Relaxed surfaces of ZrMnPd6 (P4/mmm)

Miller indices refer to the conventional cell with roughly a = 4.0 Å, c = 8.0 Å. A slab's termination, or an adsorbate's site, needn't be the most stable one. Unless it was free, the lattice is the bulk crystal's, which may come from another functional.

A (001) slab (2 Mn, 12 Pd and 2 Zr atoms, net moment 0.1 μB), relaxed in r2SCAN with the first 8 atoms held:
16
Lattice="3.9594 0 0 0 3.9594 0 0 0 28.8351" pbc="T T F"
Zr 0 0 11.447
Pd 1.98 1.98 11.447
Pd 1.98 0 13.441
Pd 0 1.98 13.441
Mn 0 0 15.394
Pd 1.98 1.98 15.394
Pd 1.98 0 17.348
Pd 0 1.98 17.348
Pd 1.98 1.98 7.507
Mn 0 0 7.551
Pd 1.98 0 9.442
Pd 0 1.98 9.442
Zr 0 0 19.338
Pd 1.98 1.98 19.364
Pd 1.98 0 21.285
Pd 0 1.98 21.285

A (112) slab (10 Mn, 60 Pd and 10 Zr atoms), relaxed in r2SCAN:
80
Lattice="5.5995 0 0 0 19.3571 0 0 0 24.1576" pbc="T T F"
Pd 2.8 -0.002 7.467
Pd 1.402 7.266 7.495
Pd 4.197 7.266 7.495
Pd 2.8 9.677 7.467
Pd 1.402 16.945 7.495
Pd 4.197 16.945 7.495
Zr 0 0.05 7.645
Pd 1.394 2.425 7.561
Pd 4.206 2.425 7.561
Pd 0 4.826 7.577
Mn 2.8 4.836 7.614
Zr 0 9.728 7.645
Pd 1.394 12.104 7.561
Pd 4.206 12.104 7.561
Pd 0 14.504 7.577
Mn 2.8 14.515 7.614
Zr 2.8 8.058 9.735
Zr 2.8 17.737 9.735
Pd 1.401 0.807 9.807
Pd 4.198 0.807 9.807
Mn 0 3.215 9.775
Pd 2.8 3.217 9.821
Pd 1.401 5.633 9.798
Pd 4.198 5.633 9.798
Pd 0 8.059 9.777
Pd 1.401 10.485 9.807
Pd 4.198 10.485 9.807
Mn 0 12.893 9.775
Pd 2.8 12.895 9.821
Pd 1.401 15.311 9.798
Pd 4.198 15.311 9.798
Pd 0 17.738 9.777
Pd 0 1.6 12.079
Mn 2.8 1.6 12.079
Pd 1.4 4.011 12.078
Pd 4.199 4.011 12.078
Zr 0 6.439 12.079
Pd 2.8 6.439 12.079
Pd 1.4 8.867 12.079
Pd 4.199 8.867 12.079
Pd 0 11.278 12.079
Mn 2.8 11.278 12.079
Pd 1.4 13.689 12.078
Pd 4.199 13.689 12.078
Zr 0 16.118 12.079
Pd 2.8 16.118 12.079
Pd 1.4 18.546 12.079
Pd 4.199 18.546 12.079
Pd 2.8 9.661 14.337
Pd 2.8 19.34 14.337
Pd 1.401 2.393 14.35
Pd 4.198 2.393 14.35
Pd 0 4.819 14.38
Zr 2.8 4.82 14.423
Pd 1.401 7.245 14.36
Pd 4.198 7.245 14.36
Mn 0 9.663 14.383
Pd 1.401 12.071 14.35
Pd 4.198 12.071 14.35
Pd 0 14.497 14.38
Zr 2.8 14.498 14.423
Pd 1.401 16.924 14.36
Pd 4.198 16.924 14.36
Mn 0 19.342 14.383
Zr 0 3.15 16.512
Mn 2.8 8.042 16.543
Zr 0 12.828 16.512
Mn 2.8 17.72 16.543
Pd 1.394 0.774 16.597
Pd 4.206 0.774 16.597
Pd 0 8.052 16.58
Pd 1.394 10.453 16.597
Pd 4.206 10.453 16.597
Pd 0 17.731 16.58
Pd 2.8 3.201 16.69
Pd 1.402 5.612 16.662
Pd 4.197 5.612 16.662
Pd 2.8 12.88 16.69
Pd 1.402 15.291 16.662
Pd 4.197 15.291 16.662

A (113) slab (12 Mn, 72 Pd and 12 Zr atoms), relaxed in r2SCAN:
96
Lattice="5.5995 0 0 0 23.0535 0 0 0 26.5046" pbc="T T F"
Pd 2.8 20.313 7.641
Mn 0 20.385 7.69
Pd 1.39 11.323 8.022
Pd 4.209 11.323 8.022
Pd 1.398 22.733 7.987
Pd 4.201 22.733 7.987
Pd 0 2.033 8.423
Pd 2.8 13.635 8.416
Zr 2.8 2.061 8.613
Zr 0 13.613 8.616
Pd 1.404 4.394 8.99
Pd 4.196 4.394 8.99
Pd 1.386 15.963 8.983
Pd 4.214 15.963 8.983
Pd 0 18.322 9.344
Mn 2.8 18.314 9.393
Mn 0 6.749 9.523
Pd 2.8 6.727 9.491
Pd 1.385 9.117 9.847
Pd 4.215 9.117 9.847
Pd 1.403 20.674 9.93
Pd 4.197 20.674 9.93
Zr 0 0.018 10.333
Pd 2.8 0.008 10.386
Pd 0 11.498 10.363
Zr 2.8 11.559 10.352
Pd 1.398 2.379 10.881
Pd 4.202 2.379 10.881
Pd 1.402 13.92 10.871
Pd 4.198 13.92 10.871
Mn 2.8 4.737 11.319
Mn 0 16.287 11.306
Pd 2.8 16.278 11.341
Pd 0 4.737 11.368
Pd 1.4 7.109 11.827
Pd 4.2 7.109 11.827
Pd 1.399 18.629 11.78
Pd 4.201 18.629 11.78
Zr 0 9.462 12.248
Pd 2.8 9.493 12.264
Pd 0 21.029 12.31
Zr 2.8 21.02 12.348
Pd 1.4 0.347 12.796
Pd 4.2 0.347 12.796
Pd 1.396 11.864 12.771
Pd 4.203 11.864 12.771
Pd 0 14.226 13.243
Mn 2.8 14.228 13.246
Mn 0 2.705 13.258
Pd 2.8 2.707 13.261
Pd 1.404 5.069 13.733
Pd 4.196 5.069 13.733
Pd 1.4 16.586 13.709
Pd 4.2 16.586 13.709
Pd 0 7.44 14.241
Zr 0 18.968 14.157
Pd 2.8 18.958 14.195
Zr 2.8 7.471 14.256
Pd 1.4 9.824 14.678
Pd 4.199 9.824 14.678
Pd 1.401 21.358 14.725
Pd 4.199 21.358 14.725
Pd 2.8 12.196 15.136
Mn 2.8 0.647 15.199
Pd 0 0.656 15.164
Mn 0 12.196 15.186
Pd 1.398 3.013 15.633
Pd 4.202 3.013 15.633
Pd 1.402 14.554 15.624
Pd 4.197 14.554 15.624
Pd 2.8 5.435 16.141
Pd 0 16.925 16.119
Zr 0 5.374 16.152
Zr 2.8 16.915 16.171
Pd 1.397 19.313 16.575
Pd 4.202 19.313 16.575
Pd 1.415 7.816 16.657
Pd 4.185 7.816 16.657
Pd 0 10.206 17.013
Mn 2.8 10.185 16.982
Mn 0 21.672 17.112
Pd 2.8 21.666 17.16
Pd 1.414 0.97 17.522
Pd 4.185 0.97 17.522
Pd 1.396 12.539 17.514
Pd 4.203 12.539 17.514
Zr 2.8 3.32 17.889
Zr 0 14.873 17.892
Pd 0 3.297 18.088
Pd 2.8 14.9 18.082
Pd 1.41 5.61 18.482
Pd 4.19 5.61 18.482
Pd 1.402 17.253 18.518
Pd 4.198 17.253 18.518
Mn 2.8 19.602 18.815
Pd 0 19.673 18.864

A (111) slab (8 Mn, 48 Pd and 8 Zr atoms), relaxed in r2SCAN:
64
Lattice="5.5995 0 0 0 16.7521 0 0 0 25.5548" pbc="T T F"
Mn 0 12.971 7.687
Pd 2.8 12.964 7.654
Pd 1.402 10.67 8.211
Pd 4.197 10.67 8.211
Pd 1.374 2.341 8.302
Pd 4.226 2.341 8.302
Pd 2.8 0.019 8.808
Pd 0 8.332 8.756
Zr 0 0.09 8.94
Zr 2.8 8.406 8.936
Pd 1.401 6.028 9.435
Pd 4.199 6.028 9.435
Pd 1.384 14.478 9.4
Pd 4.215 14.478 9.4
Mn 2.8 12.094 10.123
Mn 0 3.728 10.18
Pd 2.8 3.752 10.212
Pd 0 12.11 10.163
Pd 1.402 1.421 10.849
Pd 4.198 1.421 10.849
Pd 1.398 9.756 10.796
Pd 4.201 9.756 10.796
Zr 0 7.397 11.366
Pd 2.8 7.404 11.442
Pd 0 15.813 11.449
Zr 2.8 15.826 11.42
Pd 1.395 5.104 12.141
Pd 4.204 5.104 12.141
Pd 1.402 13.493 12.099
Pd 4.198 13.493 12.099
Pd 2.8 11.158 12.739
Pd 0 2.786 12.816
Mn 2.8 2.788 12.797
Mn 0 11.156 12.758
Pd 1.404 8.84 13.414
Pd 4.195 8.84 13.414
Pd 1.398 0.451 13.456
Pd 4.201 0.451 13.456
Pd 0 6.54 14.113
Zr 0 14.87 14.135
Pd 2.8 14.884 14.106
Zr 2.8 6.547 14.189
Pd 1.398 12.524 14.706
Pd 4.201 12.524 14.706
Pd 1.402 4.188 14.759
Pd 4.198 4.188 14.759
Pd 0 10.192 15.344
Pd 2.8 1.834 15.392
Mn 0 1.85 15.432
Mn 2.8 10.216 15.375
Pd 1.399 7.916 16.12
Pd 4.201 7.916 16.12
Pd 1.415 16.219 16.155
Pd 4.184 16.219 16.155
Zr 0 5.538 16.619
Zr 2.8 13.855 16.615
Pd 0 13.926 16.747
Pd 2.8 5.612 16.799
Pd 1.397 3.274 17.344
Pd 4.202 3.274 17.344
Pd 1.426 11.603 17.253
Pd 4.173 11.603 17.253
Pd 0 0.981 17.901
Mn 2.8 0.973 17.868
